Relaxed structures: P63mc ZnO(11-20) on Pbam Bi2Al4O9(010)

3 cells of ZnO(11-20) on 2 of Bi2Al4O9(010), with [1-100] along [001]; the film is strained by +1.4% and −1.4% in the plane and −0.1% along its normal. The learned potential PET-MAD placed the film on the substrate, for up to three pairs of terminations. DFT then relaxed up to 6 Å on each side of the interface, with the rest of the substrate held and the rest of the film rigid, and the same atoms of each slab alone.

The interface (40 Al, 20 Bi, 174 O and 84 Zn atoms), relaxed in r2SCAN+rVV10:
318
Lattice="5.6766 0 0 0 15.3909 0 0 0 57.6" pbc="T T F"
Bi 5.572 1.95 6.751
Bi 5.572 9.645 6.751
O 1.671 2.85 6.997
O 1.671 10.545 6.997
O 4.438 3.17 7.924
O 4.438 10.865 7.924
Al 2.818 2.617 8.282
Al 2.818 10.312 8.282
O 0.07 0.734 8.508
O 0.07 8.429 8.508
O 2.887 0.828 8.57
O 2.887 8.524 8.57
Al 1.49 7.62 9.436
Al 4.265 7.638 9.444
Al 1.49 15.315 9.436
Al 4.265 15.334 9.444
O 2.351 3.442 9.753
O 2.864 6.432 9.814
O 2.351 11.138 9.753
O 2.864 14.128 9.814
O 0.027 6.534 9.897
O 0.027 14.229 9.897
Bi 0.128 2.687 10.639
Bi 0.128 10.382 10.639
Al 2.767 4.877 10.654
Al 2.767 12.573 10.654
O 1.446 0.922 10.991
O 4.269 0.934 10.982
O 1.446 8.617 10.991
O 4.269 8.629 10.982
O 4.231 4.781 11.68
O 4.231 12.477 11.68
O 1.386 4.856 11.771
O 1.386 12.552 11.771
Bi 5.615 6.415 12.039
Bi 5.615 14.111 12.039
Al 2.868 1.151 12.066
Al 2.868 8.847 12.066
O 2.83 2.782 12.692
O 2.83 10.477 12.692
O 0 2.746 12.827
O 0 10.442 12.827
O 2.838 0 13.381
Al 1.477 3.848 13.381
Al 4.199 3.848 13.381
O 2.838 7.695 13.381
Al 1.477 11.543 13.381
Al 4.199 11.543 13.381
O 0 4.949 13.935
O 0 12.645 13.935
O 2.838 4.905 14.087
O 2.838 12.601 14.087
Bi 0 1.285 14.718
Al 2.838 6.551 14.694
Bi 0 8.98 14.718
Al 2.838 14.246 14.694
O 1.421 2.874 15.051
O 4.256 2.874 15.051
O 1.421 10.569 15.051
O 4.256 10.569 15.051
O 1.421 6.722 15.762
O 4.256 6.722 15.762
O 1.421 14.417 15.762
O 4.256 14.417 15.762
Al 2.838 2.703 16.118
Bi 0 5.132 16.094
Al 2.838 10.398 16.118
Bi 0 12.828 16.094
O 2.838 1.058 16.726
O 2.838 8.753 16.726
O 0 1.102 16.877
O 0 8.797 16.877
Al 1.477 0 17.432
Al 4.199 0 17.432
O 2.838 3.848 17.432
Al 1.477 7.695 17.432
Al 4.199 7.695 17.432
O 2.838 11.543 17.432
O 0 6.594 17.986
O 0 14.289 17.986
O 2.838 6.638 18.137
O 2.838 14.333 18.137
Al 2.838 4.992 18.745
Al 2.838 12.688 18.745
Bi 0 2.563 18.769
Bi 0 10.259 18.769
O 1.421 0.974 19.102
O 4.256 0.974 19.102
O 1.421 8.669 19.102
O 4.256 8.669 19.102
O 1.421 4.821 19.812
O 4.256 4.821 19.812
O 1.421 12.517 19.812
O 4.256 12.517 19.812
Bi 0 6.411 20.145
Bi 0 14.106 20.145
Al 2.838 1.145 20.169
Al 2.838 8.84 20.169
O 2.838 2.79 20.777
O 2.838 10.486 20.777
O 0 2.746 20.928
O 0 10.442 20.928
O 2.838 0 21.482
Al 1.477 3.848 21.482
Al 4.199 3.848 21.482
O 2.838 7.695 21.482
Al 1.477 11.543 21.482
Al 4.199 11.543 21.482
O 5.663 4.94 22.077
O 0.014 12.636 22.077
O 2.844 4.906 22.177
O 2.833 12.601 22.177
Bi 0.088 1.291 22.846
Al 2.816 6.542 22.787
Bi 5.59 8.986 22.846
Al 2.862 14.237 22.787
O 4.298 2.818 23.092
O 1.379 10.513 23.092
O 1.476 2.914 23.209
O 4.202 10.61 23.209
O 1.414 6.764 23.859
O 4.224 6.756 23.88
O 1.454 14.451 23.88
O 4.263 14.46 23.858
Al 2.948 2.805 24.234
Bi 5.591 5.024 24.25
Al 2.73 10.5 24.234
Bi 0.087 12.72 24.25
O 0.022 1.158 25.001
O 5.655 8.853 25.001
O 2.865 1.237 25.065
O 2.813 8.932 25.065
O 3.421 4.206 25.179
O 2.257 11.901 25.18
Al 4.255 0.025 25.402
Al 1.475 0.052 25.439
Al 1.423 7.72 25.402
Al 4.203 7.747 25.44
O 5.634 6.834 26.246
O 0.044 14.528 26.244
O 2.818 6.837 26.321
O 2.86 14.532 26.321
Al 2.966 5.057 26.631
Al 2.712 12.753 26.631
O 1.354 4.507 27.002
O 4.324 12.203 27.003
O 4.138 4.837 27.972
O 1.54 12.534 27.972
Bi 0.31 5.829 28.148
Bi 5.368 13.526 28.148
O 3.733 1.963 29.885
O 1.653 4.54 29.906
Zn 3.513 5.124 29.852
O 3.8 7.041 29.906
O 1.95 9.661 29.885
O 4.028 12.238 29.905
Zn 2.167 12.82 29.852
O 1.881 14.737 29.907
Zn 2.025 2.701 30.063
Zn 3.659 10.398 30.062
Zn 3.548 0.13 30.174
Zn 2.134 7.828 30.172
Zn 4.731 2.582 31.429
O 4.607 4.548 31.426
Zn 0.952 10.278 31.43
O 1.075 12.243 31.427
O 0.914 1.968 31.482
O 0.942 7.103 31.519
Zn 4.747 7.68 31.452
O 4.769 9.663 31.482
O 4.74 14.798 31.522
Zn 0.935 15.376 31.455
Zn 0.806 5.133 31.55
Zn 4.876 12.828 31.55
Zn 3.78 0.016 33.144
O 3.77 1.987 33.087
Zn 1.887 2.553 33.11
O 1.844 4.531 33.106
Zn 3.719 5.139 33.081
O 3.775 7.115 33.103
Zn 1.902 7.711 33.142
O 1.913 9.682 33.088
Zn 3.796 10.247 33.11
O 3.838 12.225 33.106
Zn 1.964 12.834 33.08
O 1.908 14.81 33.105
Zn 0.946 0 34.709
O 0.924 1.977 34.717
Zn 4.726 2.575 34.698
O 4.711 4.55 34.687
Zn 0.914 5.125 34.729
O 0.931 7.1 34.723
Zn 4.736 7.696 34.708
O 4.758 9.673 34.718
Zn 0.956 10.27 34.699
O 0.971 12.245 34.686
Zn 4.768 12.821 34.727
O 4.751 14.796 34.725
Zn 3.781 0 36.321
O 3.779 1.979 36.319
Zn 1.898 2.565 36.319
O 1.904 4.545 36.321
Zn 3.781 5.13 36.321
O 3.779 7.109 36.319
Zn 1.898 7.696 36.319
O 1.904 9.675 36.321
Zn 3.781 10.26 36.321
O 3.779 12.24 36.319
Zn 1.898 12.826 36.319
O 1.904 14.806 36.321
Zn 0.943 0 37.936
O 0.941 1.979 37.934
Zn 4.737 2.565 37.935
O 4.742 4.545 37.936
Zn 0.943 5.13 37.936
O 0.941 7.109 37.934
Zn 4.737 7.696 37.935
O 4.742 9.675 37.936
Zn 0.943 10.26 37.936
O 0.941 12.24 37.934
Zn 4.737 12.826 37.935
O 4.742 14.806 37.936
O 3.779 1.979 39.549
Zn 1.898 2.565 39.55
O 3.779 7.109 39.549
Zn 1.898 7.696 39.55
O 3.779 12.24 39.549
Zn 1.898 12.826 39.55
Zn 3.781 0 39.551
O 1.904 4.545 39.551
Zn 3.781 5.13 39.551
O 1.904 9.675 39.551
Zn 3.781 10.26 39.551
O 1.904 14.806 39.551
Zn 0.943 0 41.167
O 0.941 1.979 41.164
Zn 4.737 2.565 41.165
O 4.742 4.545 41.167
Zn 0.943 5.13 41.167
O 0.941 7.109 41.164
Zn 4.737 7.696 41.165
O 4.742 9.675 41.167
Zn 0.943 10.26 41.167
O 0.941 12.24 41.164
Zn 4.737 12.826 41.165
O 4.742 14.806 41.167
Zn 3.781 0 42.782
O 3.779 1.979 42.78
Zn 1.898 2.565 42.78
O 1.904 4.545 42.782
Zn 3.781 5.13 42.782
O 3.779 7.109 42.78
Zn 1.898 7.696 42.78
O 1.904 9.675 42.782
Zn 3.781 10.26 42.782
O 3.779 12.24 42.78
Zn 1.898 12.826 42.78
O 1.904 14.806 42.782
Zn 0.943 0 44.397
O 0.941 1.979 44.395
Zn 4.737 2.565 44.395
O 4.742 4.545 44.397
Zn 0.943 5.13 44.397
O 0.941 7.109 44.395
Zn 4.737 7.696 44.395
O 4.742 9.675 44.397
Zn 0.943 10.26 44.397
O 0.941 12.24 44.395
Zn 4.737 12.826 44.395
O 4.742 14.806 44.397
Zn 3.781 0 46.012
O 3.779 1.979 46.01
Zn 1.898 2.565 46.011
O 1.904 4.545 46.012
Zn 3.781 5.13 46.012
O 3.779 7.109 46.01
Zn 1.898 7.696 46.011
O 1.904 9.675 46.012
Zn 3.781 10.26 46.012
O 3.779 12.24 46.01
Zn 1.898 12.826 46.011
O 1.904 14.806 46.012
Zn 0.927 0.011 47.599
O 0.955 1.987 47.631
Zn 4.755 2.577 47.596
O 4.727 4.553 47.632
Zn 0.927 5.141 47.599
O 0.955 7.117 47.631
Zn 4.755 7.707 47.596
O 4.727 9.684 47.632
Zn 0.927 10.272 47.599
O 0.955 12.248 47.631
Zn 4.755 12.837 47.596
O 4.727 14.814 47.632
O 3.8 1.974 49.224
O 1.881 4.54 49.227
O 3.8 7.104 49.224
O 1.881 9.67 49.227
O 3.8 12.235 49.224
O 1.881 14.8 49.227
Zn 3.743 0.004 49.282
Zn 1.938 2.569 49.281
Zn 3.743 5.134 49.282
Zn 1.938 7.699 49.281
Zn 3.743 10.265 49.282
Zn 1.938 12.83 49.281
Zn 0.724 0.134 50.601
Zn 4.961 2.7 50.594
Zn 0.724 5.264 50.601
Zn 4.961 7.83 50.594
Zn 0.724 10.395 50.601
Zn 4.961 12.96 50.594
O 0.982 1.962 50.847
O 4.701 4.527 50.846
O 0.982 7.092 50.847
O 4.701 9.657 50.846
O 0.982 12.223 50.847
O 4.701 14.788 50.846

The strained slab of P63mc ZnO(11-20) alone (84 O and 84 Zn atoms), relaxed in r2SCAN+rVV10:
168
Lattice="5.6766 0 0 0 15.3909 0 0 0 34.56" pbc="T T F"
O 3.82 1.956 6.795
O 1.863 4.523 6.795
O 3.82 7.087 6.795
O 1.863 9.653 6.795
O 3.82 12.217 6.795
O 1.863 14.784 6.794
Zn 3.564 0.128 7.044
Zn 2.121 2.695 7.046
Zn 3.564 5.258 7.045
Zn 2.121 7.825 7.046
Zn 3.564 10.388 7.045
Zn 2.121 12.955 7.046
O 0.962 1.97 8.417
Zn 4.775 2.564 8.36
O 4.723 4.535 8.417
Zn 0.909 5.128 8.361
O 0.962 7.1 8.417
Zn 4.775 7.694 8.36
O 4.723 9.665 8.417
Zn 0.909 10.259 8.361
O 0.962 12.23 8.417
Zn 4.776 12.824 8.36
O 4.723 14.795 8.417
Zn 0.909 15.389 8.361
Zn 3.768 0.002 10.047
O 3.793 1.979 10.008
Zn 1.916 2.568 10.046
O 1.892 4.545 10.009
Zn 3.768 5.132 10.047
O 3.793 7.11 10.008
Zn 1.916 7.698 10.046
O 1.892 9.675 10.009
Zn 3.768 10.262 10.047
O 3.793 12.24 10.008
Zn 1.916 12.828 10.046
O 1.892 14.805 10.009
O 0.939 1.971 11.635
Zn 4.74 2.559 11.624
O 4.745 4.537 11.636
Zn 0.943 5.123 11.626
O 0.939 7.101 11.635
Zn 4.74 7.689 11.624
O 4.745 9.667 11.636
Zn 0.943 10.254 11.626
O 0.939 12.232 11.635
Zn 4.74 12.819 11.624
O 4.745 14.797 11.636
Zn 0.943 15.384 11.626
O 3.78 1.974 13.237
Zn 1.899 2.56 13.238
O 1.905 4.54 13.24
Zn 3.782 5.125 13.24
O 3.78 7.104 13.237
Zn 1.899 7.691 13.238
O 1.905 9.67 13.24
Zn 3.782 10.255 13.24
O 3.78 12.235 13.237
Zn 1.899 12.821 13.238
O 1.905 14.801 13.24
Zn 3.782 15.386 13.24
O 0.942 1.974 14.853
Zn 4.737 2.56 14.853
O 4.743 4.54 14.855
Zn 0.943 5.125 14.855
O 0.942 7.104 14.853
Zn 4.737 7.691 14.853
O 4.743 9.67 14.855
Zn 0.943 10.255 14.855
O 0.942 12.235 14.853
Zn 4.737 12.821 14.853
O 4.743 14.801 14.855
Zn 0.943 15.386 14.855
O 3.78 1.974 16.468
Zn 1.899 2.56 16.469
O 1.905 4.54 16.47
Zn 3.782 5.125 16.47
O 3.78 7.104 16.468
Zn 1.899 7.691 16.469
O 1.905 9.67 16.47
Zn 3.782 10.255 16.47
O 3.78 12.235 16.468
Zn 1.899 12.821 16.469
O 1.905 14.801 16.47
Zn 3.782 15.386 16.47
O 0.942 1.974 18.083
Zn 4.737 2.56 18.084
O 4.743 4.54 18.085
Zn 0.943 5.125 18.085
O 0.942 7.104 18.083
Zn 4.737 7.691 18.084
O 4.743 9.67 18.085
Zn 0.943 10.255 18.085
O 0.942 12.235 18.083
Zn 4.737 12.821 18.084
O 4.743 14.801 18.085
Zn 0.943 15.386 18.085
O 3.78 1.974 19.698
Zn 1.899 2.56 19.699
O 1.905 4.54 19.701
Zn 3.782 5.125 19.701
O 3.78 7.104 19.698
Zn 1.899 7.691 19.699
O 1.905 9.67 19.701
Zn 3.782 10.255 19.701
O 3.78 12.235 19.698
Zn 1.899 12.821 19.699
O 1.905 14.801 19.701
Zn 3.782 15.386 19.701
O 0.942 1.974 21.314
Zn 4.737 2.56 21.314
O 4.743 4.54 21.316
Zn 0.943 5.125 21.316
O 0.942 7.104 21.314
Zn 4.737 7.691 21.314
O 4.743 9.67 21.316
Zn 0.943 10.255 21.316
O 0.942 12.235 21.314
Zn 4.737 12.821 21.314
O 4.743 14.801 21.316
Zn 0.943 15.386 21.316
O 3.78 1.974 22.929
Zn 1.899 2.56 22.93
O 1.905 4.54 22.931
Zn 3.782 5.125 22.931
O 3.78 7.104 22.929
Zn 1.899 7.691 22.93
O 1.905 9.67 22.931
Zn 3.782 10.255 22.931
O 3.78 12.235 22.929
Zn 1.899 12.821 22.93
O 1.905 14.801 22.931
Zn 3.782 15.386 22.931
Zn 0.928 0.006 24.518
O 0.956 1.982 24.549
Zn 4.756 2.572 24.515
Zn 0.928 5.136 24.518
O 0.956 7.112 24.549
Zn 4.756 7.702 24.515
Zn 0.928 10.266 24.518
O 0.956 12.242 24.549
Zn 4.756 12.832 24.515
O 4.728 4.548 24.551
O 4.728 9.678 24.551
O 4.728 14.809 24.551
O 3.801 1.969 26.143
O 1.882 4.535 26.146
O 3.801 7.099 26.143
O 1.882 9.665 26.146
O 3.801 12.229 26.143
O 1.882 14.795 26.146
Zn 3.744 -0.001 26.201
Zn 1.939 2.564 26.2
Zn 3.744 5.129 26.201
Zn 1.939 7.694 26.2
Zn 3.744 10.259 26.201
Zn 1.939 12.825 26.2
Zn 0.724 0.129 27.52
Zn 4.961 2.695 27.512
Zn 0.724 5.259 27.52
Zn 4.961 7.825 27.512
Zn 0.724 10.389 27.52
Zn 4.961 12.955 27.512
O 0.983 1.957 27.765
O 4.702 4.522 27.765
O 0.983 7.087 27.765
O 4.702 9.652 27.765
O 0.983 12.217 27.765
O 4.702 14.782 27.765
